Relaxed point defects in Cd3BeS4 (I-42m)

Each is one defect in a periodic cell, named by the atoms that it adds and removes. Nearby atoms may have rearranged, and its site needn't be the most stable one. Unless it was free, the lattice is the bulk crystal's, which may come from another functional.

One Cd vacancy (Be8Cd23S32), relaxed in r2SCAN:
63
Lattice="-11.2679 0 0 0 -11.2679 0 16.9018 16.9018 11.1189" pbc="T T T"
Be -8.488 -8.382 0.009
Cd -5.625 -5.619 0.008
Be -2.765 -2.761 0.044
Cd -5.64 -0.011 0.025
Cd 0.068 -5.697 0.115
Cd 0.152 0.003 0.266
S -1.579 -4.066 1.236
S -7.233 1.575 1.218
S 1.535 -7.333 1.27
S -4.025 -7.225 1.253
S -7.18 -4.071 1.255
S 1.657 -1.743 1.303
S -3.954 -1.477 1.292
S -0.541 1.383 2.41
Cd 2.741 -5.712 2.687
Cd 2.851 -0.053 2.735
Cd 0.005 -2.917 2.832
Cd -5.58 -2.796 2.756
Cd -5.625 2.743 2.767
Cd -2.656 -5.699 2.859
Cd -2.638 -0.067 2.972
S 0.846 1.022 3.972
S 4.402 4.381 4.244
S -4.432 -4.483 4.265
S 4.413 -1.225 4.315
S -4.353 1.223 4.329
S -1.08 4.315 4.281
S 1.264 -4.471 4.36
S -1.302 -1.53 4.5
Cd 2.821 -2.844 5.52
Be -0.138 -0.164 5.546
Be 5.629 0.02 5.544
Cd -2.724 2.883 5.487
Cd 2.736 2.925 5.457
Be -0.064 5.578 5.547
Be 5.623 5.58 5.529
Cd 8.285 8.278 5.695
S 4.326 1.313 6.698
S 10.013 1.17 6.773
S 1.207 4.359 6.831
S 6.854 4.368 6.78
S 4.394 6.826 6.765
S 6.785 10.029 6.837
S 1.272 10.068 6.757
S 10.007 6.785 6.865
Cd 11.236 2.739 8.336
Cd 2.858 5.581 8.332
Cd 11.234 8.467 8.252
Cd 8.424 11.248 8.342
Cd 2.821 11.357 8.307
Cd 5.598 2.842 8.36
Cd 8.388 5.575 8.396
Cd 5.583 8.384 8.351
S 12.847 7.218 9.843
S 9.698 4.011 9.9
S 7.178 7.208 9.917
S 4.021 9.716 9.853
S 9.716 9.683 9.862
S 7.192 12.834 9.869
S 12.888 12.899 9.914
S 4.13 4.162 10.001
Be 13.729 8.801 10.762
Be 8.483 14.01 11.112

Cl in place of one S atom (Be6Cd18ClS23, charge -1), loosely relaxed in r2SCAN:
48
Lattice="2.817 -8.4509 -5.5595 2.817 8.4509 -5.5595 8.4509 -2.817 5.5595" pbc="T T T"
Cd 5.629 0.045 -11.015
Cd 5.638 -2.73 -8.363
S 9.763 -0.95 -6.986
S 6.892 -4.32 -6.855
S 4.645 4.112 -6.945
S 4.449 -1.122 -6.775
Cl 6.899 1.316 -5.916
Be 5.678 -5.539 -5.627
Cd 8.474 -2.697 -5.643
Cd 2.906 2.85 -5.574
Be 5.644 5.468 -5.639
Be 5.567 -0.052 -5.256
S 6.915 -6.813 -4.465
S 12.287 -1.196 -4.49
S 4.394 6.7 -4.492
S 4.387 -4.34 -4.449
S 10.05 -4.328 -4.38
S 6.832 -1.351 -4.18
S 10.077 1.242 -4.24
S 6.877 4.454 -4.223
S 4.264 1.181 -4.146
Cd 5.1 -8.1 -3.074
Cd 3.149 -6.196 -3.081
Cd 8.448 -5.623 -2.888
Cd 11.28 -2.749 -2.79
Cd 8.446 -0.022 -2.771
Cd 5.634 2.793 -2.768
Cd 5.541 -2.955 -2.736
Cd 2.687 -0.065 -2.652
Cd 11.415 2.706 -2.621
Cd 8.364 5.808 -2.641
S 9.644 -7.169 -1.295
S 7.287 -4.03 -1.258
S 9.704 4.085 -1.288
S 4.038 -1.647 -1.22
S 9.705 -1.566 -1.183
S 1.549 1.649 -1.226
S 7.251 1.595 -1.241
Be 8.295 -8.388 -0.125
Cd 11.249 -5.574 -0.052
Be 8.467 -2.797 0.029
Cd 5.64 -0.023 -0.033
Be 8.481 2.872 -0.031
Cd 5.913 -5.35 0.367
S 9.698 1.62 1.206
S 9.635 -4.087 1.271
S 7.2 -1.594 1.256
Cd 8.448 0.038 2.751

Cl in place of one S atom (Be12Cd36ClS47, charge +1), relaxed in r2SCAN:
96
Lattice="-8.4509 -8.4509 -5.5595 8.4509 -8.4509 -5.5595 5.6339 -5.6339 11.1189" pbc="T T T"
Cd -0.106 -13.932 -8.489
S 4.446 -12.456 -6.856
Cl 1.22 -15.681 -6.814
S -1.232 -12.513 -6.792
Be 0.009 -11.262 -5.579
Be 5.657 -11.244 -5.579
Cd 2.989 -13.912 -5.421
S -4.381 -6.846 -4.354
S 1.236 -18.125 -4.343
S -1.224 -15.666 -4.343
S 4.39 -15.681 -4.336
S -4.405 -12.489 -4.333
S 1.222 -12.51 -4.334
S 6.86 -12.502 -4.347
S -1.226 -10.048 -4.337
S 4.4 -10.044 -4.344
S 1.229 -6.862 -4.342
S 6.86 -6.886 -4.347
Cd -5.481 -8.556 -2.934
Cd 2.809 -16.907 -2.77
Cd 0.001 -14.097 -2.77
Cd 5.646 -14.087 -2.79
Cd -2.811 -11.274 -2.784
Cd 2.813 -11.257 -2.782
Cd 8.442 -11.284 -2.794
Cd 0.003 -8.45 -2.8
Cd 5.615 -8.458 -2.791
Cd -2.779 -5.627 -2.81
Cd 2.814 -5.631 -2.803
S 7.23 -15.313 -1.26
S 4.049 -12.859 -1.261
S 7.22 -9.681 -1.253
S -1.587 -7.218 -1.255
S 4.039 -7.222 -1.257
S 1.593 -4.045 -1.257
S 4.055 -18.492 -1.247
S 1.59 -15.317 -1.239
S -1.581 -12.852 -1.247
S -4.063 -9.681 -1.236
S 1.583 -9.678 -1.249
Cd 5.637 -16.884 -0.033
Be -2.812 -14.084 -0.016
Be 2.823 -14.082 -0.011
Be 8.454 -14.082 -0.021
Cd 0.001 -11.264 -0.008
Cd 5.626 -11.276 -0.008
Be 2.816 -8.45 -0.017
Be -2.811 -8.439 -0.025
Cd 0.01 -5.633 -0.019
Cd 5.606 -5.644 -0.009
Be 2.82 -2.823 -0.023
Be 8.373 -8.529 0.057
S 1.598 -18.49 1.225
S 7.243 -18.474 1.207
S -1.579 -15.308 1.219
S 4.05 -15.317 1.226
S 9.692 -15.302 1.209
S -4.039 -12.852 1.218
S 7.226 -12.854 1.213
S 1.596 -12.85 1.217
S -1.596 -9.669 1.214
S 4.053 -9.674 1.214
S 1.592 -7.219 1.216
S 1.567 -1.591 1.21
Cd 2.811 -16.893 2.774
Cd 8.453 -16.867 2.753
Cd 0.012 -14.081 2.756
Cd 5.64 -14.08 2.757
Cd 11.274 -14.078 2.759
Cd -2.813 -11.263 2.758
Cd 2.824 -11.261 2.758
Cd 8.451 -11.273 2.762
Cd 0.007 -8.452 2.754
Cd 5.634 -8.453 2.767
Cd 2.821 -5.639 2.762
S 1.231 -15.663 4.317
S 6.864 -15.671 4.31
S -1.217 -12.488 4.297
S 4.418 -12.488 4.296
S 10.042 -12.495 4.302
S 1.235 -10.034 4.3
S 6.875 -10.035 4.301
S 4.414 -6.857 4.301
S 1.229 -4.408 4.298
Cd -2.803 -14.072 5.512
Cd 2.848 -14.081 5.521
Cd 8.454 -14.077 5.545
Be 0.009 -11.264 5.522
Be 5.645 -11.263 5.536
Be 11.263 -11.267 5.538
Cd 2.824 -8.444 5.534
Cd 2.806 -2.842 5.548
Cd 8.453 -8.456 5.555
S 4.421 -10.026 6.764
Cd 5.644 -8.445 8.317
S 4.06 -7.209 9.859

Cl in place of one S atom (Be6Cd18ClS23, charge -1), relaxed in HSE06:
48
Lattice="2.817 -8.4509 -5.5595 2.817 8.4509 -5.5595 8.4509 -2.817 5.5595" pbc="T T T"
Cd 5.627 0.045 -11.036
Cd 5.641 -2.736 -8.363
S 9.777 -0.962 -6.972
S 6.891 -4.324 -6.852
S 4.627 4.128 -6.924
S 4.447 -1.128 -6.778
Cl 6.893 1.306 -5.915
Be 5.675 -5.541 -5.631
Cd 8.468 -2.699 -5.639
Cd 2.899 2.841 -5.569
Be 5.643 5.478 -5.627
Be 5.562 -0.057 -5.259
S 6.907 -6.807 -4.466
S 4.392 -4.346 -4.451
S 12.293 -1.201 -4.497
S 4.387 6.708 -4.496
S 10.049 -4.334 -4.382
S 6.828 -1.346 -4.181
S 4.274 1.18 -4.151
S 10.084 1.239 -4.241
S 6.878 4.456 -4.225
Cd 5.11 -8.109 -3.081
Cd 3.129 -6.173 -3.083
Cd 8.448 -5.622 -2.888
Cd 11.281 -2.75 -2.794
Cd 8.446 -0.023 -2.77
Cd 5.637 2.795 -2.766
Cd 5.547 -2.953 -2.736
Cd 2.698 -0.064 -2.655
Cd 11.414 2.71 -2.628
Cd 8.368 5.806 -2.643
S 9.643 -7.167 -1.292
S 9.7 4.078 -1.286
S 7.29 -4.026 -1.248
S 4.036 -1.651 -1.215
S 9.705 -1.57 -1.185
S 1.552 1.647 -1.23
S 7.25 1.594 -1.237
Be 8.305 -8.388 -0.12
Cd 11.253 -5.573 -0.05
Be 8.47 -2.793 0.034
Cd 5.636 -0.017 -0.031
Be 8.479 2.869 -0.032
Cd 5.914 -5.353 0.363
S 9.695 1.621 1.204
S 9.641 -4.081 1.269
S 7.202 -1.588 1.253
Cd 8.447 0.044 2.75

Cl in place of one S atom (Be6Cd18ClS23, atomic moments summing to 0.5 μB), relaxed in HSE06:
48
Lattice="2.817 -8.4509 -5.5595 2.817 8.4509 -5.5595 8.4509 -2.817 5.5595" pbc="T T T"
Cd 5.631 -2.852 -8.335
S 6.859 -4.429 -6.796
S 4.39 -1.252 -6.801
S 10.012 -1.232 -6.779
Cl 6.785 1.148 -6.778
S 4.424 4.373 -6.781
Be 5.629 -5.647 -5.581
Cd 8.434 -2.854 -5.556
Cd 2.818 8.445 -5.555
Be 5.535 -0.101 -5.489
Cd 2.807 2.819 -5.54
S 6.87 -6.851 -4.34
S 4.426 -4.402 -4.346
S 10.048 -4.415 -4.336
S 6.86 -1.235 -4.333
S 12.47 -1.25 -4.332
S 4.397 1.21 -4.326
S 10.044 1.203 -4.326
S 6.847 4.395 -4.319
S 4.389 6.824 -4.338
Cd 5.745 -8.545 -2.902
Cd 2.738 -5.53 -2.902
Cd 8.473 -5.65 -2.786
Cd 5.625 -2.813 -2.77
Cd 11.242 -2.825 -2.769
Cd 2.805 -0.019 -2.77
Cd 8.449 -0.008 -2.773
Cd 5.639 2.791 -2.771
Cd 11.268 2.798 -2.756
Cd 8.446 5.622 -2.758
S 7.294 -3.991 -1.284
S 9.672 -7.243 -1.228
S 4.042 -1.597 -1.218
S 9.693 -1.572 -1.217
S 1.587 1.58 -1.234
S 7.234 1.582 -1.235
S 9.68 4.033 -1.227
Be 8.445 -8.457 -0.01
Cd 11.246 -5.64 0.001
Be 2.826 -2.832 -0.008
Be 8.475 -2.796 0.006
Cd 5.653 -0.004 -0.007
Be 8.457 2.81 0
Cd 5.798 -5.483 0.109
S 9.666 -4.058 1.241
S 7.214 -1.608 1.237
S 9.666 1.58 1.241
Cd 8.444 -0.018 2.78

La in place of one Cd atom (Be6Cd17LaS24, charge -1), loosely relaxed in r2SCAN:
48
Lattice="2.817 -8.4509 -5.5595 2.817 8.4509 -5.5595 8.4509 -2.817 5.5595" pbc="T T T"
Cd 5.295 -2.31 -8.503
Cd 5.635 2.773 -8.247
S 6.698 -4.185 -6.916
S 10.081 -1.222 -6.864
S 6.826 1.132 -6.771
S 4.368 4.384 -6.778
S 4.317 -1.315 -6.243
Cd 8.395 -2.786 -5.664
Be 5.687 -5.537 -5.621
Cd 8.415 2.79 -5.619
La 13.887 -2.97 -5.488
Cd 2.715 -2.947 -5.327
Be 5.626 -0.043 -5.35
S 9.98 -4.397 -4.472
S 6.888 -6.823 -4.37
S 9.961 1.235 -4.386
S 6.867 4.335 -4.376
S 12.383 -0.984 -4.294
S 4.637 6.788 -4.331
S 4.432 -4.513 -4.239
S 7.005 -1.203 -4.245
S 4.448 1.318 -4.221
Cd 11.731 -3.143 -2.918
Cd 5.691 -2.816 -2.861
Cd 5.669 -8.391 -2.797
Cd 8.495 -5.56 -2.844
Cd 2.849 0.012 -2.802
Cd 11.243 2.704 -2.823
Cd 8.617 -0.093 -2.668
Cd 5.56 2.957 -2.664
S 9.438 3.844 -1.451
S 9.68 -7.169 -1.283
S 9.856 -1.802 -1.325
S 4.068 -1.644 -1.31
S 7.117 1.465 -1.314
S 7.224 -4.061 -1.247
S 1.647 1.648 -1.246
Be 8.406 -8.354 -0.065
Be 2.889 -2.876 -0.051
Be 8.285 2.671 -0.065
Be 8.496 -2.839 -0.045
Cd 5.574 -0.059 -0.005
Cd 11.242 -0.117 -0.016
S 9.657 1.538 1.121
S 7.264 -1.573 1.199
S 9.596 -4.032 1.344
Cd 5.596 -2.787 2.628
Cd 8.495 0.051 2.757

La in place of one Cd atom (Be6Cd17LaS24, atomic moments summing to 0.5 μB), loosely relaxed in r2SCAN:
48
Lattice="2.817 -8.4509 -5.5595 2.817 8.4509 -5.5595 8.4509 -2.817 5.5595" pbc="T T T"
Cd 5.633 -2.835 -8.352
S 6.912 -4.425 -6.87
S 9.989 -1.235 -6.862
S 4.421 -1.218 -6.821
S 6.94 1.187 -6.678
S 4.321 4.453 -6.695
Be 5.695 -5.619 -5.642
Cd 8.444 -2.83 -5.584
Be 11.207 -0.035 -5.639
Be 5.648 -0.057 -5.518
Cd 8.526 2.83 -5.46
Be 5.629 5.666 -5.523
S 12.341 -1.402 -4.485
S 6.847 -6.848 -4.357
S 10.013 -4.435 -4.36
S 4.535 -4.295 -4.443
S 6.877 -1.264 -4.307
S 4.414 1.193 -4.338
S 10.081 1.174 -4.308
S 6.869 4.418 -4.343
S 4.405 6.869 -4.305
La 2.791 -5.619 -2.903
Cd 5.622 -8.427 -2.818
Cd 8.454 -5.669 -2.795
Cd 11.195 -2.901 -2.77
Cd 2.821 0.004 -2.777
Cd 8.461 -0.018 -2.784
Cd 5.677 2.786 -2.828
Cd 5.666 -2.789 -2.721
S 7.228 1.564 -1.254
S 9.65 4.033 -1.264
S 9.678 -7.238 -1.223
S 7.247 -4.07 -1.232
S 4.027 -1.592 -1.222
S 9.681 -1.605 -1.227
S 1.587 1.598 -1.246
Cd 0.034 -0.071 -0.064
Cd 11.245 -5.581 -0.02
Be 8.446 -2.818 0.002
Cd 5.636 0.003 0.012
Be 8.436 2.799 -0.023
Cd 11.212 -0.029 0.086
S 9.668 -4.028 1.249
S 7.22 -1.597 1.225
S 9.642 1.6 1.249
Cd 8.432 -5.624 2.764
Cd 5.632 -2.811 2.762
Cd 8.429 -0.008 2.775

La in place of one Cd atom (Be12Cd35LaS48, charge +1), relaxed in r2SCAN:
96
Lattice="-8.4509 -8.4509 -5.5595 8.4509 -8.4509 -5.5595 5.6339 -5.6339 11.1189" pbc="T T T"
Cd 0.024 -14.016 -8.282
S 1.216 -15.691 -6.815
S 4.347 -12.559 -6.788
S -1.245 -12.467 -6.784
Be -0.004 -11.252 -5.55
Be 5.567 -11.336 -5.575
Cd 2.8 -8.453 -5.561
La 8.445 -8.451 -5.553
Cd 2.777 -14.124 -5.521
S -1.212 -15.688 -4.325
S 4.399 -15.693 -4.318
S -4.352 -12.54 -4.322
S 1.215 -12.496 -4.32
S 6.862 -12.493 -4.339
S -1.225 -10.029 -4.312
S 4.404 -10.045 -4.342
S -4.414 -6.871 -4.341
S 1.23 -6.859 -4.325
S 6.749 -6.759 -4.196
Cd 2.807 -16.912 -2.771
Cd -0.008 -14.081 -2.777
Cd 5.627 -14.089 -2.798
Cd -2.795 -11.28 -2.778
Cd 2.812 -11.271 -2.787
Cd 0.006 -8.441 -2.774
Cd -2.831 -5.641 -2.785
Cd 2.807 -5.62 -2.785
Cd 8.426 -11.348 -2.715
Cd 5.559 -8.489 -2.722
Cd -5.56 -8.434 -2.719
S 4.053 -12.853 -1.253
S 4.042 -18.501 -1.223
S 1.588 -15.305 -1.245
S 7.21 -15.31 -1.243
S -1.579 -12.855 -1.216
S -4.015 -9.704 -1.215
S 1.595 -9.675 -1.244
S 7.217 -9.692 -1.247
S -1.592 -7.215 -1.242
S 4.021 -7.204 -1.227
S 1.587 -4.038 -1.217
Cd 5.628 -16.891 -0.004
Be -2.813 -14.075 0.009
Be 2.831 -14.081 -0.017
Be 8.436 -14.1 0.003
Cd 0.014 -11.26 -0.009
Cd 5.627 -11.279 0.009
Be 8.45 -8.469 -0.003
Be -2.803 -8.444 0.003
Be 2.807 -8.448 0.004
Cd 5.668 -5.667 -0.012
Cd -0.001 -5.649 0.001
Be 2.877 -2.876 0.019
S 7.215 -18.502 1.214
S 1.534 -18.432 1.229
S 4.043 -15.313 1.231
S 9.65 -15.34 1.235
S 7.226 -12.856 1.235
S 1.619 -12.837 1.215
S -1.557 -9.655 1.227
S 4.051 -9.672 1.226
S 9.683 -9.691 1.23
S 1.589 -7.218 1.241
S -1.596 -15.303 1.261
S 1.688 -1.696 1.362
Cd 0.078 -14.106 2.72
Cd 11.192 -14.057 2.729
Cd -2.84 -11.196 2.72
Cd 2.806 -16.886 2.776
Cd 8.432 -16.924 2.788
Cd 5.638 -14.092 2.768
Cd 2.836 -11.256 2.778
Cd 8.446 -11.266 2.782
Cd 5.632 -8.45 2.771
Cd 0.015 -8.439 2.797
Cd 2.836 -5.646 2.777
S -1.124 -12.393 4.199
S 1.221 -15.669 4.343
S 6.859 -15.674 4.321
S 4.41 -12.506 4.311
S 10.037 -12.492 4.339
S 1.283 -9.998 4.329
S 6.853 -10.039 4.315
S 4.429 -6.854 4.33
S 1.251 -4.442 4.345
Be 5.635 -11.283 5.545
Be 0.061 -11.212 5.543
Cd 8.415 -8.416 5.522
Cd 2.836 -14.085 5.558
Be 11.203 -11.206 5.577
Cd 2.852 -8.419 5.574
Cd 2.817 -2.821 5.559
S 4.395 -10.067 6.781
S 4.401 -4.406 6.816
Cd 5.66 -8.522 8.286
S 3.933 -7.332 9.761

La in place of one Cd atom (Be6Cd17LaS24, charge +1), loosely relaxed in HSE06:
48
Lattice="2.817 -8.4509 -5.5595 2.817 8.4509 -5.5595 8.4509 -2.817 5.5595" pbc="T T T"
Cd 5.624 -2.885 -8.277
S 6.927 -4.394 -6.766
S 4.415 -1.228 -6.811
S 10.095 -1.244 -6.779
S 6.858 1.217 -6.833
S 4.378 4.437 -6.779
Be 5.691 -5.59 -5.557
Cd 2.823 -2.806 -5.571
Be 5.647 0.001 -5.576
Be 5.671 5.591 -5.558
Cd 8.476 -2.788 -5.544
S 4.425 1.236 -4.366
S 9.98 1.23 -4.359
S 6.864 4.345 -4.358
S 6.856 -6.87 -4.326
S 4.407 -4.406 -4.345
S 10.052 -4.408 -4.332
S 6.858 -1.226 -4.34
S 12.402 -1.13 -4.204
S 4.502 6.77 -4.222
Cd 2.885 -0.027 -2.851
Cd 8.454 -5.63 -2.786
Cd 5.647 -2.815 -2.791
Cd 8.425 -0.004 -2.778
Cd 5.64 2.786 -2.773
Cd 5.704 -8.441 -2.721
Cd 2.845 -5.559 -2.728
Cd 11.2 -2.843 -2.712
S 1.695 1.684 -1.347
S 9.591 3.95 -1.331
S 9.685 -7.221 -1.226
S 7.233 -4.037 -1.246
S 4.031 -1.606 -1.237
S 9.65 -1.575 -1.211
S 7.185 1.544 -1.21
Cd 5.637 -5.632 -0.052
La 11.264 -11.26 -0.003
Be 8.421 -8.404 0.008
Be 8.443 -2.817 0.009
Cd 5.608 -0.034 0.006
Cd 11.265 -0.01 -0.012
Be 8.402 2.774 -0.008
S 9.677 -4.048 1.237
S 9.697 1.612 1.21
S 7.219 -1.601 1.252
Cd 8.457 -5.693 2.707
Cd 5.577 -2.828 2.713
Cd 8.427 0.059 2.721

La in place of one Cd atom (Be6Cd17LaS24, atomic moments summing to 0.4 μB), relaxed in HSE06:
48
Lattice="2.817 -8.4509 -5.5595 2.817 8.4509 -5.5595 8.4509 -2.817 5.5595" pbc="T T T"
Cd 5.63 -2.846 -8.322
Cd 8.465 0.004 -8.315
S 6.942 -4.351 -6.776
S 4.426 -1.224 -6.808
S 10.079 -1.216 -6.805
S 6.862 1.229 -6.809
S 4.389 4.407 -6.801
Cd 2.832 -2.809 -5.574
Be 5.642 0.009 -5.568
Be 5.688 5.556 -5.577
Be 5.722 -5.554 -5.547
Cd 8.501 -2.772 -5.543
S 6.862 -6.851 -4.305
S 4.422 -4.394 -4.329
S 10.045 -4.412 -4.314
S 6.873 -1.206 -4.335
S 12.376 -1.106 -4.26
S 4.412 1.229 -4.34
S 10.006 1.265 -4.329
S 6.89 4.352 -4.343
S 4.546 6.724 -4.256
Cd 2.831 -5.612 -2.77
Cd 8.466 -5.632 -2.767
Cd 5.647 -2.793 -2.799
Cd 11.258 -2.829 -2.753
Cd 2.814 -0.006 -2.816
Cd 8.442 0.015 -2.774
Cd 5.638 2.799 -2.777
S 7.226 -4.029 -1.26
S 4.015 -1.62 -1.258
S 1.748 1.732 -1.291
S 9.499 3.869 -1.303
S 9.691 -7.227 -1.231
S 9.67 -1.582 -1.238
S 7.138 1.508 -1.205
Be 8.404 -8.378 -0.003
Cd 5.649 -5.628 -0.031
Be 8.445 -2.815 -0.02
Cd 5.565 -0.057 0.022
Cd 11.262 -0.008 -0.007
Be 8.352 2.723 0.016
La 11.258 5.588 -0.032
S 9.68 -4.041 1.202
S 7.22 -1.605 1.227
S 9.669 1.579 1.238
Cd 5.631 -2.832 2.747
Cd 8.46 -5.61 2.753
Cd 8.444 -0.018 2.765

La in place of one Cd atom (Be6Cd17LaS24, charge -1), loosely relaxed in HSE06:
48
Lattice="2.817 -8.4509 -5.5595 2.817 8.4509 -5.5595 8.4509 -2.817 5.5595" pbc="T T T"
Cd 5.309 -2.321 -8.497
Cd 5.624 2.771 -8.263
S 6.718 -4.203 -6.899
S 10.081 -1.216 -6.854
S 6.829 1.136 -6.786
S 4.379 4.386 -6.78
S 4.326 -1.304 -6.248
Cd 8.41 -2.787 -5.652
Be 5.68 -5.541 -5.616
La 13.912 -2.974 -5.496
Be 5.634 -0.03 -5.362
Cd 2.717 -2.932 -5.347
S 9.975 -4.409 -4.456
S 6.883 -6.827 -4.377
S 9.962 1.227 -4.384
S 6.872 4.331 -4.385
S 4.423 -4.504 -4.252
S 12.384 -0.996 -4.309
S 4.644 6.78 -4.337
S 6.98 -1.213 -4.25
S 4.445 1.308 -4.227
Cd 11.729 -3.153 -2.927
Cd 5.684 -2.829 -2.852
Cd 5.669 -8.407 -2.804
Cd 8.471 -5.566 -2.836
Cd 2.842 0.015 -2.798
Cd 11.236 2.704 -2.816
Cd 8.58 -0.094 -2.677
Cd 5.561 2.943 -2.674
S 9.443 3.853 -1.443
S 9.673 -7.169 -1.282
S 9.833 -1.781 -1.316
S 4.069 -1.638 -1.313
S 7.141 1.496 -1.298
S 7.226 -4.059 -1.234
S 1.638 1.645 -1.233
Be 8.411 -8.351 -0.065
Cd 5.603 -5.667 -0.063
Be 2.902 -2.872 -0.056
Be 8.492 -2.832 -0.033
Cd 11.243 -0.111 -0.014
Cd 5.587 -0.041 -0.029
Be 8.307 2.689 -0.045
S 9.658 1.535 1.13
S 7.252 -1.567 1.196
S 9.597 -4.034 1.34
Cd 5.594 -2.792 2.636
Cd 8.491 0.042 2.762
